Relaxed structures from a DFT study of these cases:
- an O vacancy near the interface of amorphous Al2O3 on amorphous InGa3Zn2O8
- an O vacancy with added 2 H near the interface of amorphous Al2O3 on amorphous InGa3Zn2O8

They can include metastable forms and reference structures, such as a clean host or a free molecule. Learned potentials proposed many of the starting structures, and made any amorphous part.

A periodic cell (Al52Ga30H2In10O157Zn20), relaxed in r2SCAN:
271
Lattice="11 0 0 0 11 0 0 0 25.3497" pbc="T T T"
Ga 8.351 3.929 0.221
O 7.859 9.393 0.191
O 0.271 9.91 0.26
In 2.493 3.906 0.439
Zn 7.555 0.351 0.73
Zn 3.596 0.674 0.688
O 5.573 7.178 0.654
Ga 9.57 9.105 0.911
Ga 5.518 5.226 0.967
Ga 3.435 7.348 0.99
O 3.662 5.473 1.143
O 8.938 5.489 1.121
O 5.769 3.201 1.199
O 1.509 7.736 1.179
In 10.98 6.2 1.259
O 8.97 2.837 1.583
O 2.976 2.285 1.661
Zn 10.908 2.864 1.688
O 3.285 10.075 1.694
O 0.343 0.984 1.753
Zn 1.425 9.713 1.888
O 8.959 10.57 2.111
O 6.239 0.363 2.18
O 0.796 4.452 2.288
O 9.837 7.813 2.301
Ga 6.002 2.111 2.627
Zn 8.275 6.413 2.735
O 5.98 5.512 2.796
O 3.928 7.807 2.769
O 7.221 8.014 3.034
Ga 10.25 0.395 3.155
Zn 8.706 3.674 3.271
Ga 2.787 2.017 3.446
Ga 5.61 7.283 3.36
Ga 3.851 9.848 3.419
In 7.267 10.021 3.468
O 0.344 9.837 3.568
O 0.894 6.71 3.808
O 7.258 2.497 3.911
O 4.604 2.555 3.865
Zn 4.744 4.593 3.927
Ga 10.668 8.078 3.944
O 2.87 0.337 4.096
Ga 1.226 4.801 4.058
O 9.96 1.909 4.232
O 8.7 5.267 4.276
Zn 2.74 7.128 4.277
O 5.402 9.743 4.394
O 1.713 2.944 4.572
O 3.057 5.224 4.672
O 8.649 10.721 4.908
O 2.937 8.888 5.004
Zn 1.583 10.315 5.052
Ga 8.254 1.56 5.188
O 5.178 7.195 5.18
Ga 5.372 2.447 5.593
O 10.046 8.062 5.642
O 5.835 4.244 5.656
Zn 10.675 2.895 5.834
O 0.459 4.716 5.797
Ga 4.595 8.828 5.959
O 6.58 1.149 6.066
In 7.793 4.988 6.175
O 8.704 2.89 6.49
In 2.378 3.932 6.545
Zn 4.8 5.855 6.454
Zn 10.705 6.356 6.568
In 9.086 9.619 6.699
O 0.693 10.39 6.707
O 3.908 2.366 6.759
O 4.468 10.427 6.994
O 7.049 9.18 7.183
Ga 6.257 10.822 7.335
Zn 1.865 0.748 7.4
O 0.909 2.449 7.406
O 1.302 7.085 7.422
O 9.147 5.789 7.487
O 6.326 5.974 7.692
Ga 0.879 8.811 7.714
O 3.619 5.093 7.788
O 4.234 8.006 7.759
O 8.839 0.284 8.109
Ga 4.421 1.9 8.479
In 7.986 2.23 8.473
O 10.151 8.925 8.461
Zn 2.833 6.746 8.603
O 6.091 1.135 8.694
Ga 3.855 9.731 8.689
In 6.203 7.825 8.751
O 3.109 0.7 8.908
Ga 5.465 4.819 8.993
O 2.069 9.341 8.979
Ga 0.298 2.636 9.166
O 7.122 3.987 9.242
Zn 8.811 5.085 9.212
O 9.614 3.22 9.565
O 4.479 3.277 9.689
O 5.44 9.646 9.674
O 1.501 3.923 9.772
Ga 9.526 10.94 9.832
Ga 9.57 7.953 9.882
O 0.137 0.925 9.986
O 4.923 6.28 10.028
O 7.8 7.528 10.031
Zn 1.762 10.92 10.223
O 10.059 6.256 10.392
Zn 6.268 0.179 10.579
O 8.133 0.98 10.632
Ga 2.971 3.288 10.711
O 2.229 6.86 10.721
O 9.86 9.477 11.043
In 0.712 5.33 11.188
O 2.884 9.832 11.343
O 2.392 1.752 11.536
Ga 3.994 6.321 11.591
Zn 7.98 6.429 11.617
In 9.032 2.62 11.655
Ga 2.131 8.336 11.94
O 5.217 0.954 12.039
O 3.252 4.617 12.008
O 10.976 3.438 12.153
O 8.279 4.635 12.15
Zn 3.5 0.238 12.463
O 6.057 6.837 12.464
Ga 0.903 1.592 12.692
Ga 9.861 9.102 12.876
O 10.094 1.164 13.027
O 3.482 7.487 12.972
O 8.51 7.822 13.034
H 6.1 6.14 13.133
O 0.61 8.303 13.059
Ga 5.882 2.024 13.314
O 0.66 5.629 13.309
H 5.046 3.421 13.385
O 1.776 0.086 13.498
O 7.612 2.526 13.507
Ga 6.799 8.301 13.59
Zn 3.368 3.672 13.663
O 6.633 10.076 13.743
Al 8.109 4.203 13.815
Al 0.239 4.046 13.904
O 1.528 2.779 14.016
Al 0.7 7.034 14.32
O 9.769 9.931 14.536
O 9.632 3.964 14.645
Ga 9.639 0.79 14.783
O 7.45 5.559 14.762
Al 3.747 7.494 14.778
O 4.2 5.685 14.99
O 5.504 1.428 15.094
O 5.791 7.606 15.071
O 3.389 9.312 15.064
Al 2.013 10.482 15.109
Al 6.502 10.922 15.247
O 2.11 6.836 15.303
O 10.345 7.219 15.408
O 3.292 3.431 15.633
Al 5.829 5.787 15.67
O 0.886 4.297 15.827
Al 8.737 6.504 15.773
O 8.098 0.453 15.872
Al 1.569 2.509 15.872
Al 2.596 5.175 15.887
O 10.676 1.897 15.972
Al 10.026 8.927 16.049
O 2.377 0.938 16.05
O 8.281 8.22 16.101
O 0.747 9.646 16.071
Al 4.812 2.69 16.205
Al 9.884 3.558 16.434
O 5.881 4.099 16.429
O 5.793 9.842 16.443
Al 6.605 8.242 16.738
Al 4.127 9.388 16.691
O 9.03 5.164 16.911
O 8.188 2.859 16.988
O 4.161 7.673 17.026
O 6.752 6.367 17.153
Al 7.384 4.396 17.366
Al 8.041 1.202 17.501
O 2.678 5.328 17.632
O 4.413 1.943 17.699
O 3.008 10.195 17.669
O 1.668 2.588 17.79
Al 1.271 9.63 17.788
Al 2.795 1.017 17.944
O 10.274 9.106 18.083
O 10.432 3.48 18.208
Al 2.984 7.005 18.169
O 1.505 7.96 18.244
O 6.624 0.591 18.33
Al 1.312 4.354 18.385
O 9.475 0.804 18.455
Al 0.036 1.807 18.521
O 6.92 8.541 18.458
O 1.015 0.226 18.569
O 0.211 5.735 18.561
Al 7.338 6.841 18.935
Al 9.558 5.067 18.969
Al 10.858 7.432 18.958
O 7.606 4.784 19.076
O 9.088 6.873 19.06
Al 5.237 1.54 19.247
Al 9.56 10.246 19.339
Al 6.466 10.045 19.429
O 4.804 9.348 19.649
O 3.491 0.927 19.696
O 3.56 6.803 19.8
O 6.075 2.902 20.131
O 1.97 4.265 20.095
O 6.048 6.434 20.079
O 0.571 1.913 20.237
O 8.074 10.088 20.218
Al 1.09 0.167 20.477
Al 6.227 4.693 20.538
O 5.825 0.453 20.63
Al 5.005 7.832 20.65
O 2.175 9.735 20.565
O 9.882 4.711 20.678
O 0.281 7.486 20.675
Al 3.855 10.438 20.696
O 10.547 10.332 20.76
Al 3.039 5.505 20.851
Al 1.389 3.035 21.264
O 4.459 4.581 21.371
Al 6.676 1.805 21.503
Al 1.815 8.163 21.543
Al 0.141 5.829 21.567
O 6.372 8.611 21.551
O 3.684 8.257 21.878
Al 7.716 9.596 21.895
O 8.35 2.358 21.963
O 7.272 4.888 22.026
O 1.901 6.271 21.95
Al 8.954 4.224 22.148
O 1.11 0.419 22.262
O 2.771 2.457 22.255
O 0.502 4.002 22.403
O 4.004 10.943 22.481
Al 10.72 10.196 22.595
Al 4.215 3.395 22.67
O 9.198 9.068 22.713
O 7.198 0.128 22.835
O 5.706 2.463 22.84
O 9.851 6.04 22.768
O 0.908 8.847 23.028
Al 2.575 0.835 23.055
O 5.073 6.407 23.316
Al 6.641 5.78 23.439
Al 8.545 1.401 23.476
Al 4.285 7.922 23.482
Al 5.465 10.824 23.528
Al 9.316 7.483 23.554
O 10.037 0.496 23.86
O 9.315 3.754 23.931
O 7.641 7.128 24.027
Al 0.08 3.978 24.083
O 5.467 9.153 24.114
O 4.094 3.504 24.422
O 2.952 8.019 24.62
O 2.153 0.557 24.7
Al 5.75 2.612 24.774
O 6.676 4.591 24.812
Al 1.125 8.398 24.78
O 5.158 0.881 24.895
O 7.569 1.928 24.863
O 0.955 5.188 24.991
O 10.341 7.715 24.978
O 0.56 2.603 25.076
Al 6.648 8.213 25.066
Al 0.447 0.762 25.239

A periodic cell (Al52Ga30H2In10O157Zn20), relaxed in r2SCAN:
271
Lattice="11 0 0 0 11 0 0 0 25.3497" pbc="T T T"
Ga 8.348 3.93 0.22
O 7.862 9.394 0.185
O 0.272 9.907 0.262
In 2.493 3.903 0.44
O 5.567 7.18 0.641
Zn 7.559 0.347 0.731
Zn 3.596 0.672 0.687
Ga 9.57 9.102 0.912
Ga 5.519 5.23 0.96
Ga 3.434 7.346 0.988
O 3.663 5.471 1.141
O 8.935 5.49 1.116
O 5.775 3.203 1.197
O 1.508 7.732 1.177
In 10.98 6.196 1.261
O 8.97 2.839 1.58
O 2.982 2.283 1.663
Zn 10.909 2.86 1.694
O 3.285 10.076 1.697
O 0.344 0.98 1.751
Zn 1.427 9.706 1.89
O 8.959 10.566 2.111
O 6.243 0.362 2.18
O 0.796 4.449 2.292
O 9.838 7.809 2.302
Ga 6.008 2.11 2.623
Zn 8.27 6.421 2.727
O 5.984 5.521 2.787
O 3.925 7.807 2.767
O 7.215 8.023 3.022
Ga 10.256 0.385 3.154
Zn 8.704 3.683 3.263
Ga 2.796 2.014 3.448
Ga 5.607 7.289 3.358
Ga 3.846 9.851 3.424
In 7.267 10.025 3.479
O 0.346 9.829 3.567
O 0.896 6.706 3.81
O 7.266 2.495 3.906
O 4.614 2.554 3.863
Zn 4.748 4.595 3.912
Ga 10.666 8.072 3.948
O 2.857 0.335 4.099
Ga 1.234 4.799 4.061
O 9.977 1.905 4.224
O 8.707 5.276 4.263
Zn 2.74 7.129 4.281
O 5.398 9.753 4.399
O 1.725 2.944 4.572
O 3.067 5.224 4.665
O 8.661 10.717 4.91
O 2.93 8.893 5.003
Zn 1.572 10.317 5.065
Ga 8.275 1.559 5.175
O 5.174 7.21 5.176
Ga 5.406 2.465 5.585
O 5.854 4.265 5.63
O 10.042 8.051 5.643
Zn 10.695 2.888 5.833
O 0.479 4.706 5.806
Ga 4.58 8.835 5.964
O 6.604 1.161 6.067
In 7.801 5.008 6.163
Zn 4.795 5.864 6.44
O 8.724 2.895 6.468
In 2.402 3.917 6.542
Zn 10.736 6.354 6.574
In 9.12 9.627 6.716
O 0.641 10.35 6.701
O 3.959 2.395 6.76
O 4.469 10.442 6.991
O 7.072 9.203 7.197
Ga 6.257 10.831 7.325
O 0.94 2.422 7.402
O 1.345 7.065 7.42
Zn 1.817 0.675 7.459
O 9.162 5.793 7.465
O 6.326 5.995 7.671
Ga 0.873 8.768 7.731
O 3.637 5.091 7.779
O 4.224 8.024 7.761
O 8.896 0.294 8.132
In 8.005 2.237 8.437
Ga 4.436 1.916 8.481
O 10.147 8.864 8.479
O 6.111 1.141 8.691
Zn 2.856 6.72 8.689
In 6.191 7.839 8.743
Ga 3.859 9.747 8.689
O 3.117 0.733 8.919
O 2.053 9.435 8.931
Ga 5.454 4.84 8.966
Ga 0.351 2.654 9.159
O 7.125 3.998 9.189
Zn 8.78 5.122 9.19
O 9.652 3.246 9.495
O 4.513 3.29 9.695
O 5.44 9.661 9.678
O 1.545 3.94 9.775
Ga 9.537 7.917 9.912
Ga 9.539 10.94 9.863
O 4.851 6.301 9.991
O 7.774 7.45 10.003
O 0.142 0.967 10.058
Zn 1.769 10.942 10.241
O 9.977 6.21 10.458
Zn 6.298 0.182 10.568
O 2.045 6.931 10.598
O 8.152 0.999 10.657
Ga 3.023 3.358 10.739
O 9.818 9.458 11.054
In 0.731 5.385 11.156
O 2.867 9.822 11.339
In 9.152 2.652 11.539
O 2.454 1.807 11.568
Zn 7.845 6.345 11.624
Ga 4.415 6.331 11.777
Ga 2.147 8.272 11.872
O 3.374 4.705 12.004
O 5.248 0.933 12.052
O 0.027 3.487 12.12
O 8.159 4.458 12.128
Zn 3.502 0.218 12.444
O 6.085 6.773 12.467
Ga 0.941 1.622 12.688
O 3.488 7.484 12.948
Ga 9.844 9.027 12.88
O 8.515 7.747 13.04
O 10.1 1.26 13.059
O 0.627 8.31 13.051
Ga 5.714 2.048 13.348
O 0.7 5.643 13.313
H 5.03 3.473 13.362
O 1.778 0.115 13.507
Ga 6.738 8.184 13.507
Zn 3.339 3.84 13.69
O 6.615 9.979 13.723
Al 8.137 4.304 13.829
O 7.449 2.631 13.917
Al 0.253 4.065 13.875
O 1.535 2.817 14.024
Al 0.719 7.056 14.315
O 9.773 9.913 14.534
O 9.653 3.972 14.619
Ga 9.739 0.749 14.795
H 7.574 2.235 14.804
O 7.512 5.615 14.792
Al 3.751 7.501 14.753
O 4.175 5.674 14.97
O 5.44 1.378 15.098
O 5.763 7.598 15.083
O 3.396 9.316 15.07
Al 2.03 10.494 15.111
Al 6.473 10.853 15.199
O 2.116 6.859 15.318
O 10.368 7.234 15.416
O 3.28 3.45 15.647
Al 5.84 5.792 15.59
O 8.057 0.541 15.771
Al 8.759 6.538 15.8
Al 1.583 2.522 15.877
O 0.868 4.304 15.864
Al 2.583 5.2 15.916
O 10.7 1.898 15.984
O 2.394 0.952 16.054
O 8.294 8.238 16.138
Al 10.042 8.927 16.064
O 0.751 9.674 16.076
Al 4.79 2.694 16.21
Al 9.936 3.596 16.425
O 5.896 4.088 16.357
O 5.798 9.834 16.451
Al 6.594 8.222 16.731
Al 4.129 9.379 16.701
O 8.196 2.877 16.927
O 9.059 5.178 16.913
O 6.751 6.345 17.138
O 4.168 7.676 17.06
Al 7.387 4.427 17.327
Al 8.035 1.218 17.461
O 4.414 1.963 17.713
O 2.68 5.336 17.655
O 3.011 10.203 17.67
O 1.673 2.593 17.799
Al 1.278 9.633 17.795
Al 2.798 1.023 17.952
O 10.282 9.106 18.083
O 10.425 3.477 18.212
Al 2.99 7.013 18.192
O 1.507 7.962 18.249
O 6.632 0.599 18.308
O 9.468 0.795 18.41
Al 1.315 4.355 18.401
Al 0.034 1.807 18.51
O 6.906 8.527 18.454
O 1.014 0.23 18.569
O 0.212 5.733 18.571
Al 7.333 6.832 18.929
Al 9.553 5.064 18.967
Al 10.857 7.43 18.963
O 7.604 4.774 19.053
O 9.084 6.872 19.059
Al 5.245 1.542 19.249
Al 9.557 10.25 19.327
Al 6.465 10.043 19.411
O 3.496 0.924 19.698
O 4.805 9.345 19.651
O 3.558 6.806 19.823
O 6.081 2.899 20.135
O 1.969 4.265 20.108
O 6.047 6.425 20.076
O 0.561 1.915 20.232
O 8.071 10.082 20.203
Al 1.083 0.17 20.474
Al 6.227 4.687 20.535
O 5.839 0.45 20.617
O 2.166 9.735 20.559
O 9.878 4.712 20.678
O 0.28 7.487 20.679
Al 5.009 7.829 20.656
Al 3.849 10.429 20.697
O 10.537 10.343 20.753
Al 3.039 5.503 20.867
Al 1.381 3.031 21.268
O 4.46 4.573 21.373
Al 6.683 1.798 21.503
Al 1.813 8.164 21.545
Al 0.138 5.828 21.569
O 6.376 8.602 21.554
O 3.683 8.274 21.88
Al 7.717 9.595 21.885
O 8.355 2.358 21.963
O 7.273 4.886 22.023
O 1.898 6.273 21.96
Al 8.955 4.223 22.149
O 1.108 0.42 22.258
O 2.766 2.455 22.257
O 0.495 4 22.405
O 4.007 10.949 22.475
Al 10.716 10.197 22.592
Al 4.216 3.386 22.669
O 9.197 9.068 22.706
O 7.199 0.131 22.826
O 5.707 2.454 22.839
O 9.847 6.039 22.769
O 0.907 8.851 23.027
Al 2.574 0.832 23.053
O 5.071 6.414 23.298
Al 6.638 5.783 23.431
Al 8.549 1.403 23.477
Al 4.284 7.929 23.482
Al 5.467 10.829 23.525
Al 9.314 7.484 23.553
O 10.039 0.495 23.859
O 9.315 3.75 23.933
O 7.638 7.13 24.024
Al 0.079 3.975 24.087
O 5.467 9.159 24.113
O 4.096 3.501 24.421
O 2.951 8.02 24.619
O 2.153 0.552 24.698
Al 5.752 2.61 24.774
O 6.674 4.594 24.806
Al 1.122 8.397 24.779
O 5.158 0.88 24.896
O 7.569 1.925 24.862
O 0.954 5.185 24.993
O 10.339 7.714 24.976
O 0.563 2.6 25.077
Al 6.648 8.217 25.062
Al 0.449 0.758 25.24

A periodic cell (Al52Ga30H2In10O157Zn20, charge +2), relaxed in r2SCAN:
271
Lattice="11 0 0 0 11 0 0 0 25.3497" pbc="T T T"
Ga 8.348 3.902 0.219
O 7.849 9.384 0.222
O 0.268 9.907 0.281
In 2.507 3.904 0.414
Zn 7.504 0.323 0.713
Zn 3.593 0.692 0.681
O 5.599 7.185 0.712
Ga 9.568 9.103 0.92
Ga 5.532 5.225 0.955
Ga 3.43 7.333 0.988
O 5.779 3.196 1.204
O 3.674 5.464 1.155
O 8.924 5.466 1.151
In 10.961 6.197 1.245
O 1.506 7.724 1.192
O 8.977 2.829 1.603
O 0.358 1.003 1.746
O 2.972 2.304 1.676
Zn 10.919 2.883 1.671
O 3.277 10.126 1.738
Zn 1.436 9.69 1.885
O 8.955 10.561 2.147
O 6.241 0.362 2.21
O 0.753 4.475 2.333
O 9.841 7.808 2.322
Ga 6.014 2.113 2.629
Zn 8.278 6.432 2.739
O 5.992 5.505 2.797
O 3.919 7.826 2.762
Ga 10.276 0.405 3.119
O 7.231 8.013 3.102
Zn 8.664 3.732 3.23
Ga 5.602 7.283 3.31
Ga 3.855 9.895 3.446
Ga 2.785 2.03 3.452
In 7.271 10.021 3.483
O 0.345 9.844 3.571
O 7.267 2.508 3.924
O 4.612 2.571 3.867
Zn 4.734 4.604 3.897
O 0.9 6.729 3.884
Ga 10.669 8.091 3.959
Ga 1.218 4.827 4.08
O 2.876 0.374 4.156
O 9.996 1.847 4.276
O 8.708 5.277 4.293
Zn 2.757 7.143 4.267
O 5.402 9.792 4.433
O 1.719 2.953 4.6
O 3.066 5.224 4.681
O 2.921 8.91 5.002
Zn 1.565 10.33 5.048
O 8.587 10.71 4.986
O 5.147 7.22 5.146
Ga 8.283 1.566 5.174
Ga 5.401 2.485 5.574
O 5.853 4.276 5.649
O 10.068 8.093 5.67
Zn 10.707 2.898 5.825
O 0.487 4.714 5.839
Ga 4.566 8.836 5.946
O 6.608 1.218 6.105
In 7.796 5.002 6.177
Zn 4.792 5.887 6.421
O 8.742 2.888 6.485
In 2.413 3.932 6.524
Zn 10.733 6.371 6.587
In 9.113 9.637 6.737
O 0.696 10.39 6.717
O 3.956 2.401 6.765
O 4.454 10.447 6.987
O 7.083 9.239 7.263
Ga 6.232 10.846 7.282
Zn 1.843 0.725 7.45
O 0.943 2.455 7.447
O 1.348 7.087 7.425
O 9.162 5.779 7.468
O 6.321 6.019 7.658
Ga 0.897 8.796 7.719
O 3.636 5.101 7.766
O 4.229 8.033 7.753
O 8.972 0.322 8.143
In 8.011 2.222 8.433
Ga 4.446 1.923 8.481
O 10.17 8.89 8.458
O 6.11 1.129 8.683
Zn 2.855 6.729 8.682
Ga 3.859 9.747 8.674
In 6.182 7.845 8.759
O 3.126 0.74 8.911
Ga 5.447 4.848 8.932
O 2.065 9.428 8.958
O 7.112 3.988 9.12
Ga 0.323 2.698 9.187
Zn 8.78 5.124 9.212
O 9.614 3.23 9.54
O 4.503 3.306 9.674
O 5.4 9.651 9.717
O 1.542 3.94 9.832
Ga 9.556 7.939 9.881
Ga 9.565 10.978 9.882
O 4.867 6.31 9.961
O 7.801 7.459 9.969
O 0.16 1.009 10.098
Zn 1.78 10.962 10.228
O 10.056 6.244 10.342
Zn 6.29 0.184 10.548
O 8.139 0.998 10.613
O 2.088 6.918 10.602
Ga 3.051 3.366 10.771
O 9.837 9.482 11.019
In 0.723 5.404 11.171
O 2.779 9.863 11.409
O 2.432 1.788 11.529
In 8.989 2.652 11.629
Zn 7.832 6.431 11.648
Ga 4.42 6.378 11.743
Ga 2.15 8.259 11.877
O 5.285 1.038 11.985
O 3.427 4.714 12.001
O 10.938 3.508 12.107
O 8.255 4.62 12.094
Zn 3.636 0.223 12.367
Ga 0.803 1.817 12.446
O 6.068 6.882 12.418
O 10.139 1.127 12.929
O 3.492 7.492 12.941
Ga 9.855 9.079 12.869
O 8.502 7.834 12.994
O 0.63 8.323 13.03
Ga 5.967 2.023 13.326
H 5.294 3.508 13.343
O 0.706 5.639 13.279
O 7.711 2.505 13.493
Ga 6.732 8.247 13.514
O 2.056 0.196 13.655
Zn 3.741 4.044 13.737
O 6.593 10.042 13.713
Al 8.132 4.234 13.784
Al 0.277 4.076 13.936
H 2.167 1.099 14.014
O 1.436 2.693 13.985
Al 0.734 7.052 14.296
O 9.808 9.949 14.505
O 9.651 3.982 14.623
Ga 9.654 0.809 14.726
O 7.513 5.576 14.749
Al 3.786 7.5 14.754
O 4.221 5.67 14.933
O 5.513 1.412 15.059
O 5.789 7.601 15.074
O 3.467 9.274 15.103
Al 6.506 10.881 15.225
O 2.147 6.843 15.278
Al 2.127 10.412 15.292
O 10.373 7.222 15.374
O 3.306 3.43 15.553
Al 5.884 5.797 15.591
O 8.103 0.45 15.825
O 0.926 4.321 15.756
Al 8.774 6.495 15.77
O 10.651 1.904 15.946
Al 1.546 2.537 15.851
Al 2.585 5.182 15.888
Al 10.039 8.926 16.026
O 2.374 0.982 16.057
O 8.321 8.216 16.1
O 0.758 9.622 16.082
Al 4.818 2.685 16.18
Al 9.823 3.527 16.429
O 5.887 4.103 16.359
O 5.828 9.821 16.456
Al 6.651 8.222 16.731
Al 4.185 9.325 16.763
O 9.042 5.15 16.908
O 8.153 2.851 16.968
O 6.777 6.35 17.127
O 4.183 7.618 17.064
Al 7.368 4.411 17.347
Al 8.038 1.184 17.472
O 2.678 5.305 17.627
O 2.975 10.196 17.574
O 4.417 1.954 17.679
O 1.658 2.607 17.772
Al 1.244 9.606 17.825
Al 2.788 1.034 17.939
O 10.298 9.1 18.094
O 10.41 3.462 18.192
Al 2.988 6.974 18.187
O 6.626 0.581 18.32
O 1.516 7.938 18.254
O 9.473 0.788 18.431
Al 1.325 4.343 18.414
Al 0.025 1.802 18.523
O 6.934 8.521 18.457
O 1.026 0.231 18.562
O 0.218 5.713 18.57
Al 7.344 6.82 18.935
Al 9.558 5.047 18.964
Al 10.86 7.411 18.966
O 7.597 4.775 19.065
O 9.095 6.856 19.053
Al 5.247 1.535 19.228
Al 9.557 10.24 19.337
Al 6.468 10.029 19.422
O 4.79 9.339 19.605
O 3.499 0.917 19.666
O 3.559 6.783 19.816
O 6.071 2.89 20.136
O 1.986 4.254 20.111
O 6.05 6.427 20.08
O 0.574 1.911 20.233
O 8.073 10.089 20.216
Al 1.091 0.164 20.477
Al 6.228 4.684 20.537
O 5.812 0.436 20.622
Al 4.997 7.825 20.628
O 2.183 9.737 20.558
O 9.88 4.702 20.681
O 0.282 7.478 20.681
Al 3.873 10.442 20.686
O 10.549 10.329 20.755
Al 3.044 5.497 20.881
Al 1.391 3.024 21.272
O 4.471 4.581 21.398
Al 6.674 1.787 21.499
Al 1.815 8.157 21.542
O 6.354 8.624 21.531
Al 0.141 5.821 21.571
O 3.686 8.246 21.874
Al 7.712 9.589 21.889
O 8.348 2.348 21.968
O 7.272 4.88 22.029
O 1.899 6.267 21.968
Al 8.95 4.207 22.146
O 1.105 0.415 22.264
O 2.775 2.442 22.259
O 0.506 3.995 22.406
O 4.006 10.934 22.482
Al 10.716 10.19 22.589
Al 4.223 3.373 22.67
O 9.193 9.064 22.714
O 7.198 0.12 22.838
O 5.709 2.436 22.849
O 9.861 6.029 22.784
O 0.906 8.844 23.034
Al 2.574 0.82 23.052
Al 6.644 5.774 23.438
O 5.074 6.409 23.382
Al 8.546 1.389 23.476
Al 4.281 7.927 23.48
Al 5.466 10.819 23.528
Al 9.319 7.478 23.552
O 10.041 0.489 23.87
O 9.317 3.747 23.939
O 7.645 7.123 24.031
Al 0.079 3.982 24.081
O 5.469 9.148 24.12
O 4.105 3.486 24.426
O 2.954 8.028 24.635
O 2.155 0.55 24.703
Al 5.76 2.6 24.774
O 6.681 4.584 24.817
Al 1.122 8.397 24.781
O 5.182 0.862 24.919
O 7.58 1.923 24.875
O 0.957 5.183 25.007
O 10.332 7.714 24.991
O 0.572 2.608 25.077
Al 6.645 8.201 25.065
Al 0.447 0.761 25.228
